Relaxed structures: P21/c XeF3(010) on P4mm BaTiO3(100)

2 cells of XeF3(010) on 5 of BaTiO3(100), with [101] along [02-1]; the film is strained by +3.7% and +0.5% in the plane and −2.1% along its normal. The learned potential PET-MAD placed the film on the substrate, for up to three pairs of terminations. DFT then relaxed up to 6 Å on each side of the interface, with the rest of the substrate held and the rest of the film rigid, and the same atoms of each slab alone.

The interface (25 Ba, 60 F, 75 O, 25 Ti and 20 Xe atoms), relaxed in r2SCAN+rVV10:
205
Lattice="-7.9523 4.0379 0 -3.9762 -8.0758 0 0 0 50.4" pbc="T T F"
O -5.971 -6.108 6.514
O -9.947 -2.07 6.514
O -5.971 -2.07 6.514
O -1.995 -2.07 6.514
O -5.971 1.968 6.514
Ba -3.967 -8.055 6.559
Ba -7.943 -4.018 6.559
Ba -3.967 -4.018 6.559
Ba -7.943 0.02 6.559
Ba -3.966 0.02 6.559
O -3.985 -6.096 8.425
Ti -5.949 -6.001 8.407
O -9.943 -4.107 8.417
O -5.966 -4.107 8.417
O -7.961 -2.058 8.425
O -3.985 -2.058 8.425
Ti -9.925 -1.964 8.407
Ti -5.949 -1.964 8.407
Ti -1.972 -1.964 8.407
O -9.943 -0.069 8.417
O -5.966 -0.069 8.417
O -1.99 -0.069 8.417
O -7.961 1.98 8.425
O -3.985 1.98 8.425
Ti -5.949 2.074 8.407
Ba -3.973 -8.062 10.464
O -5.966 -6.103 10.454
Ba -7.949 -4.024 10.464
Ba -3.973 -4.024 10.464
O -9.943 -2.065 10.454
O -5.966 -2.065 10.454
O -1.99 -2.065 10.454
Ba -7.949 0.014 10.464
Ba -3.973 0.014 10.464
O -5.966 1.973 10.454
O -3.976 -6.101 12.425
Ti -5.964 -5.989 12.425
O -9.94 -4.123 12.425
O -5.964 -4.123 12.425
O -7.952 -2.064 12.425
O -3.976 -2.063 12.425
Ti -9.94 -1.951 12.425
Ti -5.964 -1.951 12.425
Ti -1.988 -1.951 12.425
O -9.94 -0.085 12.425
O -5.964 -0.085 12.425
O -1.988 -0.085 12.425
O -7.952 1.974 12.425
O -3.976 1.974 12.425
Ti -5.964 2.087 12.425
Ba -3.976 -8.063 14.413
O -5.964 -6.101 14.413
Ba -7.952 -4.025 14.413
Ba -3.976 -4.025 14.413
O -9.94 -2.064 14.413
O -5.964 -2.063 14.413
O -1.988 -2.063 14.413
Ba -7.952 0.013 14.413
Ba -3.976 0.013 14.413
O -5.964 1.974 14.413
O -3.976 -6.101 16.401
Ti -5.964 -5.989 16.401
O -9.94 -4.123 16.401
O -5.964 -4.123 16.401
O -7.952 -2.064 16.401
O -3.976 -2.063 16.401
Ti -9.94 -1.951 16.401
Ti -5.964 -1.951 16.401
Ti -1.988 -1.951 16.401
O -9.94 -0.085 16.401
O -5.964 -0.085 16.401
O -1.988 -0.085 16.401
O -7.952 1.974 16.401
O -3.976 1.974 16.401
Ti -5.964 2.087 16.401
Ba -3.976 -8.063 18.389
O -5.964 -6.101 18.389
Ba -7.952 -4.025 18.389
Ba -3.976 -4.025 18.389
O -9.94 -2.064 18.389
O -5.964 -2.063 18.389
O -1.988 -2.063 18.389
Ba -7.952 0.013 18.389
Ba -3.976 0.013 18.389
O -5.964 1.974 18.389
O -4.021 -6.1 20.373
Ti -5.923 -5.973 20.37
O -9.951 -4.118 20.37
O -5.975 -4.133 20.38
O -7.968 -2.063 20.379
O -4.009 -2.07 20.372
Ti -9.889 -1.939 20.428
Ti -5.914 -1.937 20.371
Ti -1.938 -1.941 20.368
O -9.951 -0.076 20.377
O -5.969 -0.103 20.372
O -2.005 -0.093 20.379
O -7.998 1.977 20.373
O -3.992 1.974 20.372
Ti -5.916 2.108 20.431
O -9.967 -2.06 22.331
O -5.985 1.967 22.312
O -5.985 -6.1 22.39
Ba -11.895 -4.004 22.403
Ba -7.953 -4.014 22.399
Ba -3.94 -4.034 22.397
O -5.955 -2.069 22.383
O -2.023 -2.049 22.38
Ba -7.922 0.011 22.396
Ba -3.966 0.037 22.407
Ti -5.905 -5.952 24.309
O -9.944 -4.119 24.288
O -5.988 -4.124 24.343
O -7.992 -2.047 24.326
Ti -5.873 -1.94 24.3
Ti -1.889 -1.945 24.283
O -9.944 -0.108 24.305
O -5.97 -0.134 24.343
O -8 1.987 24.266
O -4.049 1.999 24.312
O -4.074 -6.092 24.365
O -4.015 -2.076 24.39
O -2.019 -0.124 24.396
Ti -9.84 -1.923 24.458
Ti -5.911 2.156 24.467
F -1.796 -2.381 26.341
F -9.944 -2.146 26.277
F -6.058 1.984 26.27
F -6.252 -5.944 26.369
F -6.082 -2.038 26.395
Xe -7.599 -4.679 27.423
Xe -7.082 -0.531 27.502
F -11.519 -3.829 27.659
Xe -2.779 -1.408 27.867
Xe -3.743 -6.045 28.355
F -8.757 -3.536 28.522
F -10.048 -0.888 28.507
F -7.902 0.839 28.64
F -5.587 -6.61 28.738
F -4.53 -4.376 29.057
F -3.767 -0.494 29.313
F -6.458 -2.054 30.314
F -0.592 -0.193 30.372
F -7.548 -4.933 30.941
F -1.675 -2.924 30.995
F -2.922 -5.383 31.224
F -4.942 0.791 31.2
Xe -5.136 -2.713 31.679
Xe -9.117 -0.635 31.716
Xe -3.152 1.383 31.704
Xe -7.16 3.248 31.69
F -5.33 -6.095 32.274
F -7.318 -0.038 32.274
F -8.754 -2.454 32.37
F -2.79 -0.435 32.37
F -3.807 -3.398 33.045
F -5.796 2.659 33.045
F -6.786 -4.371 33.885
F -8.774 1.686 33.885
F -3.77 -7.496 34.558
F -5.758 -1.439 34.558
F -10.306 -1.064 34.647
F -4.341 0.955 34.647
Xe -4.16 -5.689 35.244
Xe -8.127 -3.663 35.226
Xe -2.163 -1.644 35.226
Xe -6.148 0.368 35.244
F -5.975 -6.285 35.804
F -7.963 -0.228 35.804
F -4.547 -3.895 35.948
F -6.535 2.162 35.948
F -9.448 -2.925 36.563
F -3.484 -0.907 36.563
F -6.479 -1.958 37.435
F -0.515 0.061 37.435
F -7.513 -4.888 38.076
F -1.549 -2.869 38.076
F -2.979 -5.265 38.173
F -4.967 0.792 38.173
Xe -5.187 -2.668 38.826
Xe -9.148 -0.631 38.817
Xe -3.184 1.388 38.817
Xe -7.175 3.389 38.826
F -5.388 -6.09 39.477
F -7.376 -0.033 39.477
F -8.781 -2.424 39.559
F -2.817 -0.405 39.559
F -3.897 -3.375 40.218
F -5.885 2.682 40.218
F -6.821 -4.425 41.218
F -8.809 1.632 41.218
F -3.837 -7.427 41.638
F -5.825 -1.371 41.638
F -10.342 -1.014 41.687
F -4.378 1.005 41.687
Xe -4.126 -5.647 42.449
Xe -6.114 0.41 42.449
Xe -8.204 -3.683 42.502
Xe -2.24 -1.664 42.502
F -5.818 -6.332 43.206
F -7.806 -0.276 43.206
F -4.462 -3.897 43.305
F -6.45 2.16 43.305
F -9.597 -2.956 43.773
F -3.633 -0.937 43.773

The strained slab of P21/c XeF3(010) alone (60 F and 20 Xe atoms), relaxed in r2SCAN+rVV10:
80
Lattice="-7.9523 4.0379 0 -3.9762 -8.0758 0 0 0 30.24" pbc="T T F"
F -6.727 -4.294 6.637
F -8.717 1.766 6.636
F -3.796 -7.41 7.166
F -5.784 -1.353 7.167
F -2.5 -4.963 7.252
F -4.488 1.094 7.255
Xe -4.198 -5.654 7.938
Xe -8.108 -3.584 7.899
Xe -2.144 -1.564 7.901
Xe -6.185 0.402 7.941
F -5.944 -6.262 8.623
F -7.933 -0.203 8.623
F -4.569 -3.869 8.669
F -6.559 2.188 8.672
F -9.5 -2.869 9.179
F -3.537 -0.848 9.18
F -6.444 -1.889 10.195
F -0.476 0.132 10.194
F -7.542 -4.861 10.817
F -1.577 -2.842 10.816
F -2.955 -5.205 10.927
F -4.943 0.852 10.926
Xe -9.138 -0.581 11.546
Xe -3.174 1.437 11.545
Xe -5.147 -2.609 11.559
Xe -7.133 3.449 11.558
F -5.379 -6.025 12.161
F -7.367 0.032 12.161
F -8.803 -2.384 12.256
F -2.839 -0.365 12.256
F -3.857 -3.328 12.932
F -5.845 2.729 12.932
F -6.835 -4.301 13.771
F -8.823 1.756 13.771
F -3.819 -7.426 14.444
F -5.807 -1.369 14.444
F -10.355 -0.994 14.534
F -4.391 1.025 14.534
Xe -4.21 -5.62 15.131
Xe -8.177 -3.593 15.113
Xe -2.212 -1.574 15.113
Xe -6.198 0.437 15.131
F -6.025 -6.215 15.691
F -8.013 -0.158 15.691
F -4.597 -3.825 15.834
F -6.585 2.232 15.834
F -9.498 -2.856 16.449
F -3.534 -0.837 16.449
F -6.528 -1.888 17.322
F -0.564 0.13 17.322
F -7.563 -4.819 17.963
F -1.598 -2.8 17.963
F -3.029 -5.195 18.06
F -5.017 0.862 18.06
Xe -5.236 -2.598 18.712
Xe -9.197 -0.562 18.704
Xe -3.233 1.457 18.704
Xe -7.224 3.459 18.712
F -5.437 -6.02 19.364
F -8.831 -2.354 19.446
F -2.866 -0.335 19.446
F -7.425 0.037 19.364
F -3.946 -3.305 20.104
F -5.934 2.752 20.104
F -6.87 -4.355 21.104
F -8.858 1.702 21.104
F -3.887 -7.358 21.525
F -5.875 -1.301 21.525
F -10.392 -0.944 21.574
F -4.427 1.075 21.574
Xe -4.175 -5.577 22.335
Xe -6.164 0.48 22.335
Xe -8.254 -3.613 22.388
Xe -2.29 -1.594 22.388
F -5.867 -6.263 23.093
F -7.856 -0.206 23.093
F -4.511 -3.827 23.191
F -6.5 2.23 23.191
F -9.646 -2.886 23.66
F -3.682 -0.867 23.66

The interface (25 Ba, 60 F, 75 O, 25 Ti and 20 Xe atoms), relaxed in r2SCAN+rVV10:
205
Lattice="-7.9523 4.0379 0 -3.9762 -8.0758 0 0 0 51.2" pbc="T T F"
O -3.88 -6.147 6.867
O -9.894 -4.188 6.889
O -5.917 -4.189 6.889
O -7.856 -2.109 6.867
O -3.88 -2.109 6.867
O -9.893 -0.151 6.889
O -5.917 -0.151 6.889
O -1.941 -0.151 6.889
O -7.856 1.929 6.867
O -3.88 1.929 6.867
Ti -6.04 -5.98 7
Ti -10.016 -1.942 7
Ti -6.04 -1.942 7
Ti -2.064 -1.942 7
Ti -6.04 2.096 7
Ba -7.971 -4.029 8.8
Ba -3.995 -4.029 8.8
Ba -7.971 0.009 8.8
Ba -3.995 0.009 8.8
Ba -0.019 0.009 8.8
O -5.942 -6.109 8.88
O -9.918 -2.072 8.88
O -5.942 -2.072 8.88
O -1.966 -2.072 8.88
O -5.942 1.966 8.88
O -3.928 -6.114 10.867
Ti -6.033 -5.975 10.885
O -9.921 -4.141 10.87
O -5.945 -4.141 10.87
O -7.904 -2.076 10.867
O -3.928 -2.076 10.867
Ti -10.009 -1.937 10.885
Ti -6.033 -1.937 10.885
Ti -2.057 -1.937 10.885
O -9.921 -0.103 10.87
O -5.945 -0.103 10.87
O -1.969 -0.103 10.87
O -7.904 1.962 10.867
O -3.928 1.962 10.867
Ti -6.033 2.101 10.885
Ba -3.976 -8.063 12.853
O -5.964 -6.101 12.853
Ba -7.952 -4.025 12.853
Ba -3.976 -4.025 12.853
O -9.94 -2.064 12.853
O -5.964 -2.063 12.853
O -1.988 -2.063 12.853
Ba -7.952 0.013 12.853
Ba -3.976 0.013 12.853
O -5.964 1.974 12.853
O -3.976 -6.101 14.841
Ti -5.964 -5.989 14.841
O -9.94 -4.123 14.841
O -5.964 -4.123 14.841
O -7.952 -2.064 14.841
O -3.976 -2.063 14.841
Ti -9.94 -1.951 14.841
Ti -5.964 -1.951 14.841
Ti -1.988 -1.951 14.841
O -9.94 -0.085 14.841
O -5.964 -0.085 14.841
O -1.988 -0.085 14.841
O -7.952 1.974 14.841
O -3.976 1.974 14.841
Ti -5.964 2.087 14.841
Ba -3.976 -8.063 16.829
O -5.964 -6.101 16.829
Ba -7.952 -4.025 16.829
Ba -3.976 -4.025 16.829
O -9.94 -2.064 16.829
O -5.964 -2.063 16.829
O -1.988 -2.063 16.829
Ba -7.952 0.013 16.829
Ba -3.976 0.013 16.829
O -5.964 1.974 16.829
O -3.976 -6.101 18.817
Ti -5.964 -5.989 18.817
O -9.94 -4.123 18.817
O -5.964 -4.123 18.817
O -7.952 -2.064 18.817
O -3.976 -2.063 18.817
Ti -9.94 -1.951 18.817
Ti -5.964 -1.951 18.817
Ti -1.988 -1.951 18.817
O -9.94 -0.085 18.817
O -5.964 -0.085 18.817
O -1.988 -0.085 18.817
O -7.952 1.974 18.817
O -3.976 1.974 18.817
Ti -5.964 2.087 18.817
O -5.962 -6.11 20.748
O -9.946 -2.079 20.739
O -5.954 -2.055 20.739
O -1.993 -2.058 20.742
O -5.974 1.976 20.739
Ba -7.947 -4.036 20.824
Ba -3.976 -4.038 20.837
Ba -7.949 0.001 20.824
Ba -3.987 0.015 20.845
Ba -7.952 4.035 20.853
O -9.929 -4.099 22.812
O -5.961 -4.095 22.808
O -7.924 -2.058 22.759
O -3.988 -2.043 22.775
O -9.938 -0.092 22.782
O -5.975 -0.051 22.835
O -7.963 1.968 22.797
O -4.002 1.995 22.797
O -3.974 -6.1 22.857
Ti -5.974 -6.013 22.889
Ti -9.937 -1.996 22.89
Ti -1.996 -1.955 22.903
Ti -5.931 -1.948 22.92
O -2 -0.056 22.865
Ti -5.978 2.083 22.947
O -6.055 -6.036 24.683
O -2.043 -2.181 24.678
O -9.788 -2.063 24.689
O -5.978 -2.049 24.748
Ba -7.921 -4.029 24.79
Ba -7.982 0.046 24.755
O -5.998 2.005 24.762
Ba -3.977 -4.117 24.899
Ba -3.876 0.03 25.046
Ba -4.068 -7.906 25.133
F -3.872 -5.861 26.691
F -1.996 -0.278 26.743
F -7.996 -5.755 27.052
F -9.031 0.559 27.281
F -6.828 -3.154 27.614
F -5.3 -0.714 27.587
Xe -2.68 -2.912 28.431
Xe -9.261 -5.154 28.529
Xe -6.949 -1.363 28.468
Xe -5.451 -6.709 29.099
F -3.265 0.394 29.11
F -8.667 -1.812 29.269
F -7.117 0.384 29.317
F -3.759 -5.671 29.411
F -4.258 -2.457 29.576
F -10.492 -4.504 29.951
F -7.164 -3.56 30.664
F -1.402 -1.511 30.871
F -4.404 1.634 31.427
F -5.726 -0.797 31.488
F -2.494 -4.389 31.571
F -3.831 -6.885 31.852
Xe -5.913 -4.222 32.109
Xe -3.983 -0.152 32.128
Xe -10.008 -2.145 32.237
Xe -8 1.829 32.189
F -8.18 -1.556 32.757
F -2.215 0.463 32.757
F -9.616 -3.972 32.852
F -3.652 -1.953 32.852
F -4.67 -4.916 33.528
F -6.658 1.141 33.528
F -7.648 -5.889 34.367
F -9.636 0.168 34.367
F -6.62 -2.957 35.04
F -0.656 -0.938 35.04
F -11.168 -2.581 35.13
F -5.203 -0.562 35.13
Xe -5.022 -7.207 35.726
Xe -8.989 -5.181 35.708
Xe -3.025 -3.162 35.708
Xe -7.011 -1.15 35.726
F -8.826 -1.746 36.286
F -2.861 0.273 36.286
F -5.409 -5.413 36.43
F -7.397 0.644 36.43
F -10.31 -4.443 37.045
F -4.346 -2.424 37.045
F -7.341 -3.476 37.917
F -1.377 -1.457 37.917
F -2.411 -4.387 38.559
F -4.399 1.67 38.559
F -3.841 -6.782 38.655
F -5.829 -0.726 38.655
Xe -6.049 -4.185 39.308
Xe -10.01 -2.149 39.3
Xe -4.046 -0.13 39.3
Xe -8.037 1.871 39.308
F -9.643 -3.942 40.041
F -3.679 -1.923 40.041
F -8.238 -1.551 39.96
F -2.274 0.468 39.96
F -4.759 -4.892 40.7
F -6.747 1.165 40.7
F -7.683 -5.943 41.7
F -9.671 0.114 41.7
F -6.688 -2.888 42.121
F -0.723 -0.869 42.121
F -3.252 -6.57 42.17
F -5.24 -0.513 42.17
Xe -4.988 -7.165 42.931
Xe -6.976 -1.108 42.931
Xe -9.067 -5.201 42.984
Xe -3.102 -3.182 42.984
F -8.668 -1.793 43.689
F -2.704 0.226 43.689
F -5.324 -5.415 43.787
F -7.312 0.642 43.787
F -10.459 -4.474 44.255
F -4.495 -2.455 44.255
